Relaxed structures from a DFT study of a neutral B atom on Si's site in H-covered 4H-SiC(0001)

They can include metastable forms and reference structures, such as a clean host or a free molecule. Learned potentials proposed many of the starting structures, and made any amorphous part.

A slab (BC60H24Si59), relaxed in r2SCAN+rVV10 with the first 36 atoms held:
144
Lattice="10.6518 0 0 -5.3259 9.2247 0 0 0 25" pbc="T T F"
H 3.551 0 6
H 8.877 0 6
H 0.888 1.538 6
H 6.213 1.538 6
H -1.775 3.075 6
H 3.551 3.075 6
H 0.888 4.612 6
H 6.213 4.612 6
H -1.775 6.15 6
H 3.551 6.15 6
H -4.438 7.687 6
H 0.888 7.687 6
C 3.551 0 7.08
C 8.877 0 7.08
C 0.888 1.538 7.08
C 6.213 1.538 7.08
C -1.775 3.075 7.08
C 3.551 3.075 7.08
C 0.888 4.612 7.08
C 6.213 4.612 7.08
C -1.775 6.15 7.08
C 3.551 6.15 7.08
C -4.438 7.687 7.08
C 0.888 7.687 7.08
Si 1.775 0 7.707
Si 7.101 0 7.707
Si -0.888 1.538 7.707
Si 4.438 1.538 7.707
Si 1.775 3.075 7.707
Si 7.101 3.075 7.707
Si -0.888 4.612 7.707
Si 4.438 4.612 7.707
Si -3.551 6.15 7.707
Si 1.775 6.15 7.707
Si -0.888 7.687 7.707
Si 4.438 7.687 7.707
C 4.438 1.536 9.594
C 9.763 1.537 9.595
C 1.775 3.074 9.593
C 7.1 3.074 9.595
C -0.889 4.611 9.594
C 4.438 4.612 9.594
C 1.775 6.149 9.594
C 7.101 6.149 9.596
C -0.888 7.685 9.595
C 4.438 7.687 9.595
C -3.551 9.223 9.595
C 1.775 9.224 9.596
Si 8.876 0 10.226
Si 0.887 1.537 10.223
Si 6.212 1.536 10.227
Si 3.55 3.074 10.223
Si 8.875 3.074 10.225
Si 0.887 4.612 10.223
Si 6.212 4.611 10.226
Si -1.776 6.148 10.227
Si 3.551 6.15 10.224
Si -4.438 7.687 10.226
Si 0.887 7.686 10.226
Si -1.775 9.222 10.225
C 8.876 0 12.109
C 0.887 1.536 12.103
C 6.212 1.536 12.109
C 3.55 3.073 12.102
C 8.873 3.074 12.107
C 0.887 4.611 12.102
C 6.212 4.611 12.109
C -1.776 6.147 12.109
C 3.551 6.151 12.105
C -4.438 7.687 12.109
C 0.888 7.685 12.109
C -1.775 9.221 12.107
Si 0 0.001 12.748
Si 2.662 1.535 12.741
Si 7.986 1.535 12.748
Si -0.002 3.073 12.741
Si 5.322 3.072 12.748
Si 2.662 4.611 12.739
Si 7.986 4.609 12.748
Si 0 6.145 12.748
Si 5.325 6.149 12.747
Si -2.663 7.684 12.748
Si 2.663 7.686 12.747
Si -0.001 9.221 12.748
C 0.002 0.003 14.636
C 2.663 1.534 14.62
C 7.985 1.537 14.637
C -0.003 3.073 14.62
C 5.319 3.074 14.634
C 2.664 4.614 14.615
C 7.986 4.611 14.636
C 0.003 6.143 14.634
C 5.326 6.152 14.635
C -2.661 7.684 14.637
C 2.664 7.689 14.635
C 0 9.221 14.636
Si 3.549 0.005 15.269
Si 8.882 0.007 15.274
Si 6.207 1.541 15.274
Si 0.9 1.559 15.283
Si -1.77 3.076 15.269
Si 3.536 3.081 15.277
Si 0.9 4.603 15.277
Si 6.209 4.611 15.272
Si -1.769 6.146 15.274
Si 3.55 6.149 15.265
Si -4.435 7.696 15.274
Si 0.889 7.683 15.272
C 0.926 1.604 17.139
C 3.432 3.065 17.134
C 8.873 3.067 17.147
C 0.939 4.505 17.134
C 3.543 6.137 17.143
C -1.78 9.218 17.147
C 8.882 0.004 17.155
C 6.188 1.536 17.156
C 6.189 4.6 17.153
C -1.764 6.127 17.156
C -4.437 7.694 17.155
C 0.889 7.66 17.153
B 1.798 3.114 17.66
Si 1.774 0.06 17.773
Si -0.835 1.566 17.773
Si 4.384 1.572 17.77
Si 7.1 3.073 17.775
Si -0.831 4.583 17.77
Si 4.389 4.577 17.767
Si 1.77 6.089 17.767
Si 7.102 6.146 17.777
Si -0.889 7.685 17.775
Si 4.437 7.686 17.776
Si 1.771 9.224 17.777
H 1.774 3.072 18.878
H 1.776 0.026 19.262
H -0.865 1.551 19.262
H 4.402 1.556 19.259
H 7.106 3.074 19.265
H -0.853 4.59 19.259
H 4.404 4.587 19.257
H 1.77 6.107 19.257
H 7.1 6.143 19.267
H -0.891 7.691 19.265
H 4.43 7.673 19.265
H 1.77 9.22 19.267

A slab (BC60H24Si59), relaxed in r2SCAN+rVV10 with the first 36 atoms held:
144
Lattice="10.6518 0 0 -5.3259 9.2247 0 0 0 25" pbc="T T F"
H 3.551 0 6
H 8.877 0 6
H 0.888 1.538 6
H 6.213 1.538 6
H -1.775 3.075 6
H 3.551 3.075 6
H 0.888 4.612 6
H 6.213 4.612 6
H -1.775 6.15 6
H 3.551 6.15 6
H -4.438 7.687 6
H 0.888 7.687 6
C 3.551 0 7.08
C 8.877 0 7.08
C 0.888 1.538 7.08
C 6.213 1.538 7.08
C -1.775 3.075 7.08
C 3.551 3.075 7.08
C 0.888 4.612 7.08
C 6.213 4.612 7.08
C -1.775 6.15 7.08
C 3.551 6.15 7.08
C -4.438 7.687 7.08
C 0.888 7.687 7.08
Si 1.775 0 7.707
Si 7.101 0 7.707
Si -0.888 1.538 7.707
Si 4.438 1.538 7.707
Si 1.775 3.075 7.707
Si 7.101 3.075 7.707
Si -0.888 4.612 7.707
Si 4.438 4.612 7.707
Si -3.551 6.15 7.707
Si 1.775 6.15 7.707
Si -0.888 7.687 7.707
Si 4.438 7.687 7.707
C 4.438 1.536 9.595
C 9.763 1.536 9.592
C 1.775 3.074 9.592
C 7.102 3.074 9.596
C -0.888 4.611 9.595
C 4.437 4.61 9.596
C 1.774 6.147 9.596
C 7.1 6.149 9.595
C -0.889 7.687 9.596
C 4.438 7.686 9.594
C -3.551 9.223 9.592
C 1.776 9.223 9.595
Si 3.547 0.001 10.229
Si 8.879 0 10.227
Si 0.887 1.536 10.221
Si 6.213 1.536 10.224
Si -1.772 3.072 10.229
Si 3.547 3.071 10.228
Si 0.886 4.607 10.228
Si 6.213 4.611 10.225
Si -1.776 6.148 10.224
Si 3.55 6.148 10.224
Si -4.44 7.689 10.227
Si 0.887 7.686 10.225
C 3.545 0.004 12.111
C 8.881 0.002 12.108
C 0.887 1.536 12.087
C 6.212 1.537 12.106
C -1.769 3.072 12.111
C 3.545 3.069 12.111
C 0.886 4.604 12.111
C 6.213 4.611 12.108
C -1.775 6.148 12.106
C 3.55 6.149 12.105
C -4.439 7.692 12.108
C 0.887 7.686 12.108
Si 7.988 1.535 12.743
Si 5.318 3.07 12.743
Si 2.661 4.608 12.743
Si 7.991 4.606 12.743
Si 0 6.141 12.743
Si 5.326 6.153 12.742
Si -2.665 7.686 12.743
Si 2.666 7.689 12.742
Si -0.007 9.223 12.743
Si 0.01 0.018 12.768
Si 2.634 1.534 12.772
Si 0.011 3.048 12.772
C 5.312 0.007 14.629
C 0.051 0.088 14.647
C 7.988 1.541 14.627
C 5.311 3.073 14.629
C -2.65 4.604 14.629
C 2.664 4.614 14.628
C 0.006 6.136 14.629
C 5.331 6.166 14.628
C -2.659 7.688 14.627
C 2.675 7.699 14.628
C 2.546 1.537 14.657
C 0.058 2.974 14.657
Si 3.519 0.033 15.256
Si 8.922 0.032 15.255
Si 6.216 1.544 15.261
B 0.912 1.579 15.263
Si -1.731 3.064 15.256
Si 3.519 3.058 15.257
Si 0.889 4.577 15.257
Si 6.218 4.62 15.261
Si -1.77 6.155 15.261
Si 3.557 6.16 15.261
Si -4.434 7.743 15.255
Si 0.892 7.695 15.261
C 0.889 1.54 16.953
C 3.55 0.004 17.136
C 8.882 0.003 17.135
C 6.215 1.54 17.141
C -1.772 3.076 17.136
C 3.547 3.072 17.136
C 0.887 4.608 17.136
C 6.214 4.615 17.142
C -1.774 6.152 17.141
C 3.551 6.15 17.141
C -4.438 7.694 17.135
C 0.89 7.688 17.142
Si 1.756 0.049 17.697
Si -0.835 1.545 17.697
Si 1.754 3.037 17.703
Si 7.112 0.007 17.759
Si 4.438 1.54 17.76
Si 7.11 3.077 17.759
Si -0.885 4.613 17.76
Si 4.435 4.611 17.759
Si 1.776 6.146 17.759
Si -3.55 6.162 17.759
Si -0.89 7.696 17.759
Si 4.443 7.696 17.758
H 7.111 0.005 19.249
H 1.715 0.114 19.187
H -0.758 1.542 19.187
H 1.716 2.972 19.193
H 7.108 3.078 19.25
H 4.434 4.609 19.25
H 1.775 6.145 19.25
H -3.551 6.161 19.249
H -0.888 7.695 19.25
H 4.439 7.689 19.248
H 4.443 1.541 19.25
H -0.887 4.618 19.25

A slab (BC60H24Si59), relaxed in r2SCAN+rVV10 with the first 36 atoms held:
144
Lattice="10.6518 0 0 -5.3259 9.2247 0 0 0 25" pbc="T T F"
H 3.551 0 6
H 8.877 0 6
H 0.888 1.538 6
H 6.213 1.538 6
H -1.775 3.075 6
H 3.551 3.075 6
H 0.888 4.612 6
H 6.213 4.612 6
H -1.775 6.15 6
H 3.551 6.15 6
H -4.438 7.687 6
H 0.888 7.687 6
C 3.551 0 7.08
C 8.877 0 7.08
C 0.888 1.538 7.08
C 6.213 1.538 7.08
C -1.775 3.075 7.08
C 3.551 3.075 7.08
C 0.888 4.612 7.08
C 6.213 4.612 7.08
C -1.775 6.15 7.08
C 3.551 6.15 7.08
C -4.438 7.687 7.08
C 0.888 7.687 7.08
Si 1.775 0 7.707
Si 7.101 0 7.707
Si -0.888 1.538 7.707
Si 4.438 1.538 7.707
Si 1.775 3.075 7.707
Si 7.101 3.075 7.707
Si -0.888 4.612 7.707
Si 4.438 4.612 7.707
Si -3.551 6.15 7.707
Si 1.775 6.15 7.707
Si -0.888 7.687 7.707
Si 4.438 7.687 7.707
C -0.877 1.535 9.6
C 4.437 1.535 9.589
C 1.774 3.072 9.589
C 7.102 3.071 9.591
C -0.89 4.612 9.591
C 4.431 4.599 9.598
C 1.771 6.149 9.591
C 7.097 6.145 9.591
C -0.896 7.695 9.6
C 4.436 7.681 9.591
C -3.552 9.222 9.589
C 1.777 9.222 9.591
Si 6.209 1.533 10.22
Si -1.772 3.069 10.222
Si 0.886 4.606 10.22
Si 6.206 4.604 10.222
Si 3.547 6.139 10.222
Si -1.779 6.152 10.222
Si 0.881 7.687 10.223
Si 6.212 7.685 10.219
Si 3.554 9.223 10.222
Si 3.536 0.016 10.257
Si 0.909 1.533 10.257
Si 3.536 3.05 10.256
C 8.893 0.003 12.101
C 3.494 0.1 12.137
C 1.003 1.539 12.137
C 6.217 1.536 12.097
C 3.498 2.984 12.132
C -1.76 3.071 12.101
C 0.885 4.615 12.097
C 6.203 4.6 12.1
C 3.545 6.134 12.1
C -1.781 6.165 12.101
C 0.877 7.699 12.101
C 6.212 7.685 12.096
Si 0.036 0.016 12.732
Si 5.285 0.017 12.732
B 2.648 1.512 12.742
Si 7.989 1.533 12.733
Si 0.035 3.048 12.732
Si 5.284 3.044 12.731
Si 2.657 4.56 12.731
Si 7.986 4.607 12.734
Si -0.004 6.148 12.733
Si 5.321 6.141 12.733
Si -2.666 7.726 12.732
Si 2.66 7.682 12.734
C 2.66 1.532 14.487
C 5.328 0.002 14.617
C 7.991 1.537 14.62
C 0.001 3.078 14.617
C 5.326 3.07 14.615
C 2.659 4.61 14.615
C 7.988 4.612 14.619
C 5.325 6.148 14.619
C -0.001 6.151 14.62
C -2.666 7.688 14.616
C 2.663 7.686 14.619
C -5.324 9.222 14.616
Si 3.539 0.03 15.206
Si 8.883 0.003 15.246
Si 0.92 1.543 15.206
Si 6.215 1.54 15.247
Si -1.769 3.078 15.246
Si 3.536 3.05 15.204
Si 0.889 4.614 15.247
Si 6.212 4.61 15.246
Si 3.55 6.147 15.246
Si -1.776 6.157 15.246
Si -4.436 7.692 15.247
Si 0.887 7.695 15.246
C 3.546 0.008 17.101
C 0.897 1.537 17.101
C 6.214 1.537 17.13
C -1.774 3.075 17.13
C 3.545 3.065 17.098
C 0.887 4.613 17.13
C 6.212 4.609 17.129
C 3.549 6.147 17.129
C -1.777 6.151 17.129
C 0.887 7.689 17.129
C 6.213 7.686 17.13
C 3.553 9.224 17.129
Si 1.779 0.006 17.733
Si 7.103 0.002 17.75
Si -0.874 1.538 17.734
Si 4.433 1.538 17.733
Si 1.778 3.07 17.733
Si 7.103 3.074 17.75
Si -0.887 4.615 17.75
Si 4.431 4.6 17.733
Si 7.099 6.15 17.749
Si 1.774 6.151 17.75
Si -0.894 7.699 17.734
Si 4.439 7.685 17.749
H 1.783 0.013 19.225
H 7.105 0 19.24
H -0.855 1.538 19.225
H 4.424 1.539 19.225
H 1.784 3.063 19.225
H 7.104 3.076 19.24
H -0.889 4.616 19.241
H 4.42 4.582 19.224
H 7.099 6.147 19.24
H 1.775 6.153 19.24
H -0.903 7.716 19.225
H 4.437 7.684 19.24

A slab (BC60H23Si59), relaxed in r2SCAN+rVV10 with the first 36 atoms held:
143
Lattice="10.6518 0 0 -5.3259 9.2247 0 0 0 25" pbc="T T F"
H 3.551 0 6
H 8.877 0 6
H 0.888 1.538 6
H 6.213 1.538 6
H -1.775 3.075 6
H 3.551 3.075 6
H 0.888 4.612 6
H 6.213 4.612 6
H -1.775 6.15 6
H 3.551 6.15 6
H -4.438 7.687 6
H 0.888 7.687 6
C 3.551 0 7.08
C 8.877 0 7.08
C 0.888 1.538 7.08
C 6.213 1.538 7.08
C -1.775 3.075 7.08
C 3.551 3.075 7.08
C 0.888 4.612 7.08
C 6.213 4.612 7.08
C -1.775 6.15 7.08
C 3.551 6.15 7.08
C -4.438 7.687 7.08
C 0.888 7.687 7.08
Si 1.775 0 7.707
Si 7.101 0 7.707
Si -0.888 1.538 7.707
Si 4.438 1.538 7.707
Si 1.775 3.075 7.707
Si 7.101 3.075 7.707
Si -0.888 4.612 7.707
Si 4.438 4.612 7.707
Si -3.551 6.15 7.707
Si 1.775 6.15 7.707
Si -0.888 7.687 7.707
Si 4.438 7.687 7.707
C 1.776 0 9.595
C 7.101 0 9.597
C -0.888 1.538 9.595
C 4.438 1.537 9.595
C 1.775 3.075 9.594
C 7.1 3.075 9.595
C -0.888 4.612 9.595
C 4.438 4.613 9.595
C -3.551 6.15 9.597
C 1.776 6.15 9.595
C -0.887 7.686 9.595
C 4.439 7.689 9.595
Si 8.877 0.001 10.226
Si 0.887 1.537 10.222
Si 6.213 1.538 10.226
Si 3.551 3.075 10.222
Si 8.875 3.075 10.223
Si 0.887 4.613 10.222
Si 6.213 4.612 10.226
Si -1.775 6.149 10.226
Si 3.551 6.152 10.223
Si -4.438 7.688 10.226
Si 0.888 7.686 10.226
Si -1.774 9.223 10.223
C 8.878 0.002 12.11
C 0.888 1.538 12.103
C 6.211 1.538 12.11
C 3.55 3.075 12.103
C 8.873 3.075 12.105
C 0.888 4.612 12.103
C 6.211 4.612 12.11
C -1.774 6.148 12.11
C 3.552 6.153 12.106
C -4.437 7.689 12.11
C 0.888 7.685 12.11
C -1.774 9.222 12.106
Si 0.002 0.004 12.745
Si 2.664 1.535 12.733
Si 7.986 1.538 12.744
Si -0.003 3.075 12.733
Si 5.322 3.075 12.745
Si 2.664 4.615 12.733
Si 7.987 4.612 12.744
Si 0.002 6.146 12.745
Si 5.327 6.152 12.744
Si -2.662 7.685 12.744
Si 2.664 7.689 12.744
Si 0.001 9.223 12.744
C 0.004 0.008 14.642
C 2.665 1.533 14.616
C 7.983 1.538 14.634
C -0.005 3.075 14.616
C 5.317 3.075 14.642
C 2.665 4.617 14.616
C 7.983 4.612 14.634
C 0.004 6.142 14.642
C 5.328 6.155 14.634
C -2.66 7.683 14.634
C 2.666 7.692 14.634
C 0.002 9.22 14.634
Si 0.896 1.552 15.249
Si 3.534 3.075 15.249
Si 0.896 4.598 15.249
Si 8.879 0.007 15.267
Si 6.207 1.536 15.267
Si 8.872 3.075 15.256
Si 6.207 4.614 15.267
Si -1.773 6.143 15.267
Si 3.553 6.154 15.257
Si -4.434 7.692 15.267
Si 0.892 7.682 15.267
Si -1.773 9.221 15.256
C 8.866 3.075 17.138
C 3.556 6.159 17.138
C -1.77 9.215 17.138
C 8.895 0.023 17.152
C 6.184 1.542 17.152
C 0.964 1.669 17.155
C 3.399 3.075 17.155
C 0.963 4.481 17.155
C 6.184 4.608 17.152
C -1.756 6.127 17.152
C -4.428 7.715 17.152
C 0.898 7.659 17.152
B 1.775 3.075 17.311
Si 7.101 0 17.769
Si 1.791 0.056 17.754
Si -0.847 1.579 17.754
Si 4.382 1.552 17.754
Si 7.09 3.075 17.766
Si -0.847 4.571 17.754
Si 4.382 4.598 17.754
Si -3.551 6.15 17.769
Si 1.791 6.093 17.754
Si -0.882 7.678 17.766
Si 4.444 7.697 17.766
H 1.776 0.044 19.244
H -0.849 1.56 19.244
H 4.4 1.559 19.244
H -0.85 4.59 19.244
H 4.4 4.59 19.244
H 1.775 6.106 19.244
H 7.101 0 19.259
H 7.105 3.075 19.256
H -3.551 6.15 19.259
H -0.89 7.691 19.256
H 4.436 7.684 19.256
